Relaxed structures from a DFT study of interstitial Pd in PdSi (Pnma)

They can include metastable forms and reference structures, such as a clean host or a free molecule. Learned potentials proposed many of the starting structures, and made any amorphous part.

A periodic cell (48 Pd and 48 Si atoms), relaxed in r2SCAN:
96
Lattice="0 -10.3501 6.1305 0 10.3501 6.1305 -11.1664 0 -6.1305" pbc="T T T"
Pd -11.149 0.863 -4.963
Si -10.193 -2.587 -2.627
Si -10.193 0.863 -2.627
Si -10.193 4.313 -2.627
Pd -8.393 -4.313 -1.897
Pd -8.393 -0.863 -1.897
Pd -8.393 2.587 -1.897
Pd -5.601 -0.862 -1.168
Pd -5.601 2.587 -1.168
Si -7.402 -6.038 -0.438
Si -7.402 -2.588 -0.438
Si -7.402 0.863 -0.438
Si -1.818 0.863 -0.438
Si -7.402 4.313 -0.438
Si -9.348 -7.763 0.438
Si -9.348 -4.313 0.438
Si -9.348 -0.863 0.438
Si -3.765 -0.863 0.438
Si -9.348 2.587 0.438
Si -3.765 2.587 0.438
Si -9.348 6.038 0.438
Pd -11.149 -6.038 1.168
Pd -5.565 -6.038 1.168
Pd -11.149 -2.587 1.168
Pd -5.565 -2.587 1.168
Pd -11.149 0.862 1.168
Pd -5.565 0.863 1.168
Pd -11.149 4.313 1.168
Pd -5.565 4.313 1.168
Pd -11.149 7.763 1.168
Pd -8.357 -9.488 1.897
Pd -8.357 -6.038 1.897
Pd -8.357 -2.587 1.897
Pd -2.774 -2.587 1.897
Pd -8.357 0.862 1.897
Pd -2.774 0.863 1.897
Pd -8.357 4.313 1.897
Pd -2.774 4.313 1.897
Pd -8.357 7.763 1.897
Si -6.557 -7.763 2.627
Si -6.557 -4.313 2.627
Si -0.973 -4.313 2.627
Si -6.557 -0.862 2.627
Si -0.973 -0.863 2.627
Si -6.557 2.587 2.627
Si -0.973 2.587 2.627
Si -6.557 6.038 2.627
Si -6.557 9.488 2.627
Si -4.61 -9.488 3.503
Si -4.61 -6.038 3.503
Si -10.193 -2.587 3.503
Si -4.61 -2.587 3.503
Si -10.193 0.863 3.503
Si -4.61 0.863 3.503
Si -10.193 4.313 3.503
Si -4.61 4.313 3.503
Si -4.61 7.763 3.503
Pd -2.809 -7.763 4.233
Pd -8.393 -4.313 4.233
Pd -2.809 -4.313 4.233
Pd -8.393 -0.862 4.233
Pd -2.809 -0.862 4.233
Pd -8.393 2.587 4.233
Pd -2.809 2.587 4.233
Pd -2.809 6.038 4.233
Pd -2.809 9.488 4.233
Pd -0.018 -7.763 4.963
Pd -5.601 -4.313 4.963
Pd -0.018 -4.313 4.963
Pd -5.601 -0.862 4.963
Pd -0.018 -0.862 4.963
Pd -5.601 2.587 4.963
Pd -0.018 2.587 4.963
Pd -5.601 6.038 4.963
Pd -0.018 6.038 4.963
Si -1.818 -6.038 5.692
Si -7.402 -2.587 5.692
Si -1.818 -2.587 5.692
Si -7.402 0.862 5.692
Si -1.818 0.862 5.692
Si -1.818 4.313 5.692
Si -1.818 7.763 5.693
Si -3.765 -4.313 6.569
Si -9.348 -0.863 6.569
Si -3.765 -0.862 6.569
Si -3.765 2.588 6.569
Si -3.765 6.038 6.569
Pd -5.565 -2.587 7.298
Pd -5.565 0.863 7.298
Pd -2.774 -2.587 8.028
Pd -2.774 0.862 8.028
Pd -2.774 4.313 8.028
Si -0.973 -4.313 8.758
Si -0.973 -0.862 8.758
Si -0.973 2.588 8.758
Pd -0.018 -0.863 11.093

A periodic cell (49 Pd and 48 Si atoms), relaxed in r2SCAN:
97
Lattice="0 -10.3501 6.1305 0 10.3501 6.1305 -11.1664 0 -6.1305" pbc="T T T"
Pd -11.12 0.844 -4.97
Si -10.187 -2.592 -2.63
Si -10.187 0.866 -2.63
Si -10.203 4.323 -2.625
Pd -8.412 -4.314 -1.916
Pd -8.383 -0.863 -1.901
Pd -8.412 2.589 -1.916
Pd -11.138 -0.863 -1.163
Pd -5.584 -0.863 -1.178
Pd -5.615 2.637 -1.224
Si -7.433 -2.604 -0.473
Si -7.433 0.879 -0.473
Si -1.807 0.869 -0.451
Si -7.44 -6.028 -0.427
Si -7.44 4.302 -0.427
Si -3.686 -0.863 0.338
Si -9.347 -7.771 0.443
Si -9.364 -4.346 0.414
Si -9.348 -0.863 0.443
Si -9.364 2.62 0.414
Si -3.766 2.603 0.394
Si -9.347 6.046 0.443
Pd -5.652 -2.802 1.058
Pd -5.652 1.076 1.058
Pd -11.142 -6.045 1.168
Pd -5.574 -6.005 1.184
Pd -11.143 -2.598 1.168
Pd -11.143 0.872 1.167
Pd -11.142 4.319 1.168
Pd -5.574 4.279 1.184
Pd -11.121 7.781 1.161
Pd -8.348 -9.494 1.896
Pd -8.363 -6.038 1.907
Pd -2.679 -2.727 1.879
Pd -8.4 -2.64 1.891
Pd -8.4 0.914 1.891
Pd -2.679 1 1.879
Pd -8.363 4.312 1.907
Pd -2.765 4.298 1.895
Pd -8.348 7.768 1.896
Si -6.85 -0.863 2.433
Pd -4.563 -0.863 2.496
Si -6.575 -7.745 2.608
Si -0.933 -4.316 2.635
Si -0.95 -0.863 2.635
Si -0.933 2.59 2.634
Si -6.575 6.02 2.608
Si -6.553 9.487 2.619
Si -6.576 -4.328 2.67
Si -6.576 2.603 2.67
Si -4.621 -9.479 3.503
Si -4.603 -6.041 3.489
Si -10.222 -2.595 3.504
Si -10.222 0.87 3.504
Si -10.203 4.302 3.506
Si -4.603 4.316 3.489
Si -4.621 7.753 3.503
Si -4.561 -2.862 3.582
Si -4.561 1.137 3.58
Pd -2.812 -7.759 4.213
Pd -8.415 -4.306 4.247
Pd -8.416 -0.863 4.231
Pd -8.415 2.58 4.247
Pd -2.811 6.033 4.213
Pd -2.8 9.487 4.193
Pd -2.781 -4.359 4.26
Pd -2.781 2.633 4.26
Pd -2.673 -0.864 4.359
Pd -5.615 5.987 4.906
Pd -0.022 -7.77 4.972
Pd -5.637 -4.391 5.034
Pd -0.022 -4.319 4.966
Pd -5.626 -0.863 5.028
Pd -0.023 2.593 4.966
Pd -5.637 2.665 5.034
Pd -0.022 6.044 4.972
Si -1.806 -6.071 5.709
Si -7.383 -2.568 5.686
Si -1.803 -2.623 5.719
Si -7.383 0.842 5.686
Si -1.803 0.896 5.719
Si -1.806 4.345 5.708
Si -1.807 7.756 5.68
Si -3.766 6.021 6.525
Si -3.764 -4.332 6.599
Si -9.352 -0.863 6.571
Si -3.786 -0.863 6.58
Si -3.764 2.606 6.598
Pd -5.564 -2.608 7.309
Pd -5.564 0.883 7.309
Pd -2.781 -2.592 8.031
Pd -2.781 0.866 8.031
Pd -2.765 4.327 8.026
Si -0.97 -0.863 8.736
Si -0.972 -4.321 8.756
Si -0.972 2.595 8.756
Pd -0.019 -0.863 11.081

A periodic cell (49 Pd and 48 Si atoms), relaxed in r2SCAN:
97
Lattice="0 -10.3501 6.1305 0 10.3501 6.1305 -11.1664 0 -6.1305" pbc="T T T"
Pd -11.149 0.861 -4.971
Si -10.2 -2.588 -2.628
Si -10.194 0.89 -2.645
Si -10.176 4.32 -2.62
Pd -8.412 -4.334 -1.918
Pd -8.412 -0.842 -1.918
Pd -8.407 2.595 -1.896
Pd -11.16 -4.354 -1.173
Pd -11.16 -0.822 -1.173
Pd -5.603 -0.818 -1.235
Pd -5.616 2.604 -1.157
Si -7.458 -2.588 -0.514
Si -1.823 0.852 -0.452
Si -7.404 -6.039 -0.441
Si -7.404 0.863 -0.441
Si -7.453 4.288 -0.408
Si -9.329 -4.318 0.432
Si -9.329 -0.858 0.432
Si -3.803 -0.896 0.428
Si -3.764 2.531 0.443
Si -9.354 6.032 0.435
Si -9.341 -7.739 0.455
Si -9.341 2.563 0.455
Pd -5.625 -2.588 0.921
Pd -11.126 -6.043 1.189
Pd -5.574 -6.016 1.155
Pd -11.138 -2.588 1.179
Pd -5.574 0.839 1.155
Pd -11.126 0.867 1.19
Pd -5.581 4.203 1.234
Pd -11.149 4.313 1.16
Pd -11.111 7.762 1.158
Pd -2.667 -2.588 1.756
Pd -8.364 -9.478 1.9
Pd -8.341 -6.004 1.906
Pd -8.359 -2.588 1.873
Pd -8.341 0.828 1.907
Pd -2.778 0.828 1.876
Pd -8.364 4.302 1.9
Pd -8.376 7.762 1.912
Pd -2.728 4.202 1.987
Si -0.978 -4.314 2.607
Si -0.978 -0.862 2.607
Si -6.569 6.001 2.612
Si -6.569 9.524 2.612
Si -6.572 -7.691 2.661
Si -6.47 -4.215 2.659
Si -6.47 -0.961 2.659
Si -6.572 2.514 2.661
Si -0.949 2.56 2.65
Pd -4.771 -2.588 3.384
Si -4.604 -9.431 3.534
Si -4.621 -5.999 3.486
Si -10.177 -2.588 3.506
Si -4.621 0.823 3.486
Si -10.176 0.854 3.51
Si -10.194 4.284 3.485
Si -4.604 4.254 3.534
Si -4.606 7.762 3.497
Pd -2.76 -4.449 4.245
Pd -8.395 -4.296 4.223
Pd -8.395 -0.881 4.223
Pd -2.76 -0.727 4.245
Pd -8.407 2.579 4.235
Pd -2.806 6.044 4.215
Pd -2.806 9.481 4.215
Pd -2.806 -7.721 4.263
Pd -2.806 2.545 4.263
Pd -5.603 5.992 4.896
Pd -0.011 -7.771 4.974
Pd -5.616 2.57 4.973
Pd -0.011 2.595 4.974
Pd -0.019 6.033 4.952
Pd -5.694 -4.502 5.099
Pd -5.694 -0.674 5.099
Si -3.962 -2.588 5.478
Si -1.589 -2.588 5.563
Si -1.779 7.762 5.64
Si -7.456 -2.588 5.708
Si -7.453 0.886 5.722
Si -1.823 4.322 5.678
Si -1.795 -6.075 5.752
Si -1.795 0.9 5.752
Si -9.354 -0.858 6.565
Si -3.764 2.643 6.574
Si -3.804 6.07 6.559
Si -3.787 -4.615 6.669
Si -3.787 -0.561 6.668
Pd -5.623 -2.588 7.315
Pd -5.581 0.971 7.364
Pd -2.808 -2.588 7.961
Pd -2.778 4.346 8.006
Pd -2.729 0.972 8.117
Si -0.991 -4.302 8.746
Si -0.991 -0.874 8.746
Si -0.949 2.614 8.781
Pd -0.019 -0.859 11.083

A periodic cell (49 Pd and 48 Si atoms), relaxed in r2SCAN:
97
Lattice="0 -10.3501 6.1305 0 10.3501 6.1305 -11.1664 0 -6.1305" pbc="T T T"
Pd -11.141 0.853 -4.963
Si -10.164 -2.596 -2.623
Si -10.203 0.859 -2.626
Si -10.188 4.301 -2.618
Pd -8.397 -4.328 -1.913
Pd -8.381 -0.846 -1.9
Pd -8.412 2.563 -1.903
Pd -11.147 -4.311 -1.168
Pd -11.163 -0.876 -1.159
Pd -5.59 -0.833 -1.215
Pd -5.608 2.643 -1.165
Si -7.448 -2.594 -0.474
Si -1.809 0.873 -0.462
Si -7.415 -6.017 -0.415
Si -7.399 0.87 -0.438
Si -7.496 4.227 -0.372
Si -3.652 -0.851 0.225
Si -9.357 -4.333 0.429
Si -9.353 -0.886 0.439
Si -9.368 2.572 0.44
Si -3.765 2.607 0.436
Si -9.347 6.036 0.448
Si -9.34 -7.755 0.463
Pd -5.639 -2.613 1.043
Pd -5.57 0.873 1.148
Pd -11.129 -6.059 1.185
Pd -5.579 -6.007 1.202
Pd -11.146 0.861 1.169
Pd -11.149 4.3 1.167
Pd -11.089 7.77 1.153
Pd -5.581 4.207 1.281
Pd -2.642 -2.618 1.756
Pd -8.358 -9.49 1.906
Pd -8.343 -6.014 1.916
Pd -8.39 -2.641 1.896
Pd -8.369 0.854 1.906
Pd -2.771 0.893 1.903
Pd -8.377 4.294 1.922
Pd -2.769 4.328 1.907
Pd -8.338 7.761 1.898
Si -4.372 -0.998 2.501
Si -6.564 -7.723 2.647
Si -0.956 -4.314 2.613
Si -6.749 -0.918 2.59
Si -0.892 -0.877 2.646
Si -0.972 2.577 2.636
Si -6.563 6.024 2.614
Si -6.552 9.505 2.604
Si -6.495 -4.253 2.721
Si -6.584 2.535 2.682
Si -4.617 -9.428 3.494
Si -4.604 -5.916 3.525
Si -10.227 -2.61 3.492
Si -10.204 0.868 3.501
Si -10.214 4.301 3.508
Si -4.609 4.326 3.528
Si -4.618 7.762 3.476
Pd -4.644 -2.916 3.616
Si -4.617 1.082 3.606
Pd -2.791 9.48 4.13
Pd -2.814 -7.737 4.233
Pd -8.435 -4.32 4.249
Pd -2.814 6.043 4.208
Pd -2.675 -4.531 4.307
Pd -8.445 -0.887 4.254
Pd -2.722 -0.847 4.274
Pd -8.417 2.584 4.256
Pd -2.806 2.618 4.254
Pd -5.607 6.037 4.941
Pd -0.012 -7.778 4.977
Pd -5.689 -0.71 5.005
Pd -0.031 2.577 4.965
Pd -5.645 2.661 5.046
Pd -0.02 6.021 4.962
Pd -5.795 -4.575 5.197
Si -1.863 -2.65 5.645
Si -1.757 7.754 5.621
Si -7.352 -2.593 5.666
Si -7.427 0.866 5.719
Si -1.817 0.883 5.711
Si -1.817 4.337 5.7
Si -1.772 -6.121 5.76
Si -3.814 -4.339 6.54
Si -3.805 -0.862 6.545
Si -3.774 6.037 6.546
Si -9.348 -0.871 6.581
Si -3.769 2.612 6.603
Pd -5.568 -2.585 7.287
Pd -0.008 -2.596 7.286
Pd -5.574 0.925 7.331
Pd -2.795 -2.609 7.987
Pd -2.781 0.879 8.02
Pd -2.774 4.324 8.015
Si -0.981 -4.32 8.743
Si -0.966 -0.869 8.713
Si -0.981 2.584 8.759
Pd -0.016 -0.855 11.076
